Relaxed structures: F-43m CuI(110) on Pm-3m TlCl(110)

3 cells of CuI(110) on 4 of TlCl(110), with [1-1-2] along [001]; the film is strained by +3.6% and +3.6% in the plane and −2.8% along its normal. The learned potential PET-MAD placed the film on the substrate, for up to three pairs of terminations. DFT then relaxed up to 6 Å on each side of the interface, with the rest of the substrate held and the rest of the film rigid, and the same atoms of each slab alone.

The interface (28 Cl, 27 Cu, 27 I and 28 Tl atoms), relaxed in r2SCAN+rVV10:
110
Lattice="7.5924 0 0 0 10.7372 0 0 0 50.4" pbc="T T F"
Cl 1.888 2.689 7.432
Cl 5.684 2.689 7.432
Tl 3.785 5.367 7.364
Tl 7.582 5.367 7.364
Cl 1.888 8.058 7.432
Cl 5.684 8.058 7.432
Tl 3.785 10.735 7.364
Tl 7.582 10.735 7.364
Cl 1.896 0 9.992
Cl 5.692 0 9.992
Tl 0.003 2.684 10.047
Tl 3.8 2.684 10.047
Cl 1.896 5.369 9.992
Cl 5.692 5.369 9.992
Tl 0.003 8.053 10.047
Tl 3.8 8.053 10.047
Tl 0 0 12.798
Tl 3.796 0 12.798
Cl 1.898 2.684 12.798
Cl 5.694 2.684 12.798
Tl 0 5.369 12.798
Tl 3.796 5.369 12.798
Cl 1.898 8.053 12.798
Cl 5.694 8.053 12.798
Cl 1.898 0 15.482
Cl 5.694 0 15.482
Tl 0 2.684 15.482
Tl 3.796 2.684 15.482
Cl 1.898 5.369 15.482
Cl 5.694 5.369 15.482
Tl 0 8.053 15.482
Tl 3.796 8.053 15.482
Tl 0 0 18.167
Tl 3.796 0 18.167
Cl 1.898 2.684 18.167
Cl 5.694 2.684 18.167
Tl 0 5.369 18.167
Tl 3.796 5.369 18.167
Cl 1.898 8.053 18.167
Cl 5.694 8.053 18.167
Tl 7.59 2.684 20.832
Cl 1.894 5.339 20.77
Tl 3.788 7.996 20.8
Cl 1.859 0.005 20.924
Tl 0.025 8.109 20.948
Tl 3.813 2.658 20.971
Cl 5.63 5.43 21.053
Cl 5.7 10.676 21.085
Cl 2.065 7.905 23.284
Tl 0.143 5.31 23.427
Cl 5.761 2.693 23.502
Cl 1.94 2.789 23.491
Tl 0.003 0.281 23.648
Tl 3.695 10.551 23.616
Tl 3.945 5.246 23.857
Cl 5.798 8.316 24.272
Cu 6.528 8.068 26.404
I 1.401 9.069 26.576
I 3.882 1.826 26.698
I 6.441 5.388 26.711
Cu 4.383 4.156 27.59
Cu 2.098 0.402 27.951
Cu 2.782 8.464 28.631
I 5.312 8.958 28.578
Cu 5.166 0.81 28.682
I 0.057 1.862 28.651
Cu 0.228 4.468 28.721
I 2.59 5.581 28.665
Cu 1.53 0.874 30.537
Cu 4.022 4.479 30.531
Cu 6.569 8.023 30.676
I 3.966 1.843 30.765
I 6.484 5.404 30.762
I 1.434 8.99 30.769
Cu 5.346 0.857 32.754
I 0.22 1.795 32.755
Cu 0.284 4.436 32.754
I 2.751 5.374 32.755
Cu 2.815 8.015 32.754
I 5.281 8.953 32.755
Cu 1.55 0.857 34.81
I 4.016 1.795 34.811
Cu 4.081 4.436 34.81
I 6.547 5.374 34.811
Cu 6.611 8.015 34.81
I 1.485 8.953 34.811
Cu 5.346 0.857 36.866
I 0.22 1.795 36.867
Cu 0.284 4.436 36.866
I 2.751 5.374 36.867
Cu 2.815 8.015 36.866
I 5.281 8.953 36.867
I 3.947 1.845 38.843
I 6.478 5.424 38.843
I 1.417 9.003 38.843
Cu 1.516 0.881 39.071
Cu 4.047 4.46 39.071
Cu 6.577 8.039 39.071
I 0.066 1.921 40.94
I 2.596 5.5 40.94
I 5.127 9.079 40.94
Cu 5.181 0.999 40.992
Cu 0.12 4.578 40.992
Cu 2.651 8.157 40.992
Cu 1.989 0.524 41.913
Cu 4.52 4.103 41.913
Cu 7.051 7.682 41.913
I 3.876 1.875 43.009
I 6.407 5.454 43.009
I 1.345 9.034 43.009

The strained slab of F-43m CuI(110) alone (27 Cu and 27 I atoms), relaxed in r2SCAN+rVV10:
54
Lattice="7.5924 0 0 0 10.7372 0 0 0 30.24" pbc="T T F"
I 3.699 1.712 6.933
I 6.229 5.293 6.934
I 1.172 8.874 6.936
Cu 1.844 0.305 8.132
Cu 4.38 3.874 8.14
Cu 6.898 7.465 8.129
Cu 5.284 1.462 8.903
Cu 0.223 5.057 8.903
Cu 2.76 8.577 8.895
I 0.158 2.1 8.976
I 2.693 5.68 8.969
I 5.221 9.255 8.974
Cu 1.475 0.863 10.803
Cu 4.013 4.443 10.795
Cu 6.551 8.028 10.802
I 3.935 1.853 11.093
I 6.467 5.436 11.096
I 1.412 9.011 11.089
Cu 5.35 0.849 13.052
I 0.224 1.787 13.053
Cu 0.288 4.428 13.052
I 2.755 5.366 13.053
Cu 2.819 8.007 13.052
I 5.285 8.945 13.053
Cu 1.554 0.849 15.108
I 4.02 1.787 15.109
Cu 4.085 4.428 15.108
I 6.551 5.366 15.109
Cu 6.615 8.007 15.108
I 1.489 8.945 15.109
Cu 5.35 0.849 17.164
I 0.224 1.787 17.165
Cu 0.288 4.428 17.164
I 2.755 5.366 17.165
Cu 2.819 8.007 17.164
I 5.285 8.945 17.165
I 3.951 1.837 19.141
I 6.482 5.417 19.141
I 1.421 8.996 19.141
Cu 1.52 0.873 19.369
Cu 4.051 4.452 19.369
Cu 6.581 8.032 19.369
I 0.07 1.913 21.238
I 2.6 5.492 21.238
I 5.131 9.071 21.238
Cu 5.185 0.991 21.29
Cu 0.124 4.57 21.29
Cu 2.655 8.149 21.29
Cu 1.993 0.516 22.211
Cu 4.524 4.095 22.211
Cu 7.055 7.674 22.211
I 3.88 1.868 23.307
I 6.411 5.447 23.307
I 1.349 9.026 23.307
